Relaxed surfaces of ThRh2Ge2 (I4/mmm)

Miller indices refer to the conventional cell with roughly a = 4.2 Å, c = 10.4 Å. A slab's termination, or an adsorbate's site, needn't be the most stable one. Unless it was free, the lattice is the bulk crystal's, which may come from another functional.

A (100) slab (10 Ge, 10 Rh and 5 Th atoms), relaxed in RPBE:
25
Lattice="4.2207 0 0 0 10.5124 0 0 0 24.0614" pbc="T T F"
Ge 0 3.633 7.516
Ge 0 6.88 7.516
Th 0 0 7.935
Rh 2.11 2.496 7.946
Rh 2.11 8.016 7.946
Th 2.11 5.256 9.546
Rh 0 2.667 9.928
Rh 0 7.846 9.928
Ge 2.11 1.306 10.033
Ge 2.11 9.206 10.033
Th 0 0 12.031
Rh 2.11 2.732 12.031
Ge 0 4.008 12.031
Ge 0 6.504 12.031
Rh 2.11 7.781 12.031
Ge 2.11 1.306 14.029
Ge 2.11 9.206 14.029
Rh 0 2.667 14.133
Rh 0 7.846 14.133
Th 2.11 5.256 14.515
Th 0 0 16.126
Rh 2.11 2.496 16.116
Rh 2.11 8.016 16.116
Ge 0 3.633 16.546
Ge 0 6.88 16.546

A (100) slab with CO added as an adsorbate (1 C, 20 Ge, 1 O, 20 Rh and 10 Th atoms), relaxed in RPBE with the first 30 atoms held:
52
Lattice="8.4414 0 0 0 10.5124 0 0 0 24.0614" pbc="T T F"
Ge 0 3.633 6.266
Ge 4.221 3.633 6.266
Ge 0 6.88 6.266
Ge 4.221 6.88 6.266
Th 0 0 6.685
Th 4.221 0 6.685
Rh 2.11 2.496 6.696
Rh 6.331 2.496 6.696
Rh 2.11 8.016 6.696
Rh 6.331 8.016 6.696
Th 2.11 5.256 8.296
Th 6.331 5.256 8.296
Rh 0 2.667 8.678
Rh 4.221 2.667 8.678
Rh 0 7.846 8.678
Rh 4.221 7.846 8.678
Ge 2.11 1.306 8.783
Ge 6.331 1.306 8.783
Ge 2.11 9.206 8.783
Ge 6.331 9.206 8.783
Th 0 0 10.781
Th 4.221 0 10.781
Rh 2.11 2.732 10.781
Rh 6.331 2.732 10.781
Ge 0 4.008 10.781
Ge 4.221 4.008 10.781
Ge 0 6.504 10.781
Ge 4.221 6.504 10.781
Rh 2.11 7.781 10.781
Rh 6.331 7.781 10.781
Ge 2.092 1.258 12.72
Ge 6.339 1.249 12.752
Ge 2.104 9.176 12.846
Rh 4.219 2.611 12.865
Rh 8.435 2.644 12.859
Rh 0.043 7.81 12.902
Rh 4.183 7.831 12.903
Ge 6.34 9.134 12.933
Th 2.116 5.195 13.121
Th 6.317 5.259 13.144
Rh 2.103 2.488 14.805
Rh 6.339 2.55 14.815
Rh 6.33 7.568 14.804
Th 4.185 0.3 14.855
Th 0.022 0.406 14.998
Rh 2.098 8.072 15.074
Ge 0.016 3.726 15.239
Ge 0.067 6.606 15.179
Ge 4.145 6.628 15.187
Ge 4.205 3.685 15.256
C 1.687 9.137 16.518
O 1.081 9.886 17.257

A (100) slab with CO added as an adsorbate (1 C, 20 Ge, 1 O, 20 Rh and 10 Th atoms), relaxed in RPBE with the first 30 atoms held:
52
Lattice="8.4414 0 0 0 10.5124 0 0 0 24.0614" pbc="T T F"
Ge 0 3.633 6.266
Ge 4.221 3.633 6.266
Ge 0 6.88 6.266
Ge 4.221 6.88 6.266
Th 0 0 6.685
Th 4.221 0 6.685
Rh 2.11 2.496 6.696
Rh 6.331 2.496 6.696
Rh 2.11 8.016 6.696
Rh 6.331 8.016 6.696
Th 2.11 5.256 8.296
Th 6.331 5.256 8.296
Rh 0 2.667 8.678
Rh 4.221 2.667 8.678
Rh 0 7.846 8.678
Rh 4.221 7.846 8.678
Ge 2.11 1.306 8.783
Ge 6.331 1.306 8.783
Ge 2.11 9.206 8.783
Ge 6.331 9.206 8.783
Th 0 0 10.781
Th 4.221 0 10.781
Rh 2.11 2.732 10.781
Rh 6.331 2.732 10.781
Ge 0 4.008 10.781
Ge 4.221 4.008 10.781
Ge 0 6.504 10.781
Ge 4.221 6.504 10.781
Rh 2.11 7.781 10.781
Rh 6.331 7.781 10.781
Ge 2.121 1.33 12.814
Ge 6.32 1.32 12.82
Ge 2.121 9.182 12.814
Ge 6.32 9.192 12.82
Rh 8.43 2.638 12.859
Rh 4.223 2.669 12.862
Rh 4.223 7.843 12.862
Rh 8.43 7.875 12.859
Th 2.092 5.256 13.19
Th 6.338 5.256 13.152
Rh 2.117 2.709 14.811
Rh 6.315 2.656 14.829
Rh 2.117 7.803 14.811
Rh 6.315 7.856 14.829
Th 0.138 0 14.958
Th 4.168 0 14.986
Ge 4.225 3.83 15.224
Ge 8.429 3.77 15.238
Ge 4.225 6.682 15.224
Ge 8.429 6.743 15.238
C 2.03 0 16.313
O 3.081 0 17.042

A (100) slab (20 Ge, 20 Rh and 10 Th atoms), relaxed in RPBE with the first 30 atoms held:
50
Lattice="8.4414 0 0 0 10.5124 0 0 0 24.0614" pbc="T T F"
Ge 0 3.633 6.266
Ge 4.221 3.633 6.266
Ge 0 6.88 6.266
Ge 4.221 6.88 6.266
Th 0 0 6.685
Th 4.221 0 6.685
Rh 2.11 2.496 6.696
Rh 6.331 2.496 6.696
Rh 2.11 8.016 6.696
Rh 6.331 8.016 6.696
Th 2.11 5.256 8.296
Th 6.331 5.256 8.296
Rh 0 2.667 8.678
Rh 4.221 2.667 8.678
Rh 0 7.846 8.678
Rh 4.221 7.846 8.678
Ge 2.11 1.306 8.783
Ge 6.331 1.306 8.783
Ge 2.11 9.206 8.783
Ge 6.331 9.206 8.783
Th 0 0 10.781
Th 4.221 0 10.781
Rh 2.11 2.732 10.781
Rh 6.331 2.732 10.781
Ge 0 4.008 10.781
Ge 4.221 4.008 10.781
Ge 0 6.504 10.781
Ge 4.221 6.504 10.781
Rh 2.11 7.781 10.781
Rh 6.331 7.781 10.781
Ge 2.111 1.261 12.734
Ge 6.33 1.26 12.731
Rh 0 2.636 12.872
Rh 4.22 2.636 12.873
Rh 0 7.82 12.888
Rh 4.221 7.823 12.887
Ge 2.109 9.155 12.871
Ge 6.332 9.154 12.868
Th 2.112 5.263 13.2
Th 6.33 5.257 13.198
Rh 2.109 2.455 14.84
Rh 6.332 2.451 14.837
Th 4.226 0.245 14.865
Th 8.436 0.257 14.87
Rh 2.111 7.766 14.86
Rh 6.331 7.778 14.865
Ge 4.222 3.65 15.266
Ge 8.44 3.654 15.263
Ge 4.223 6.678 15.279
Ge 8.439 6.677 15.28
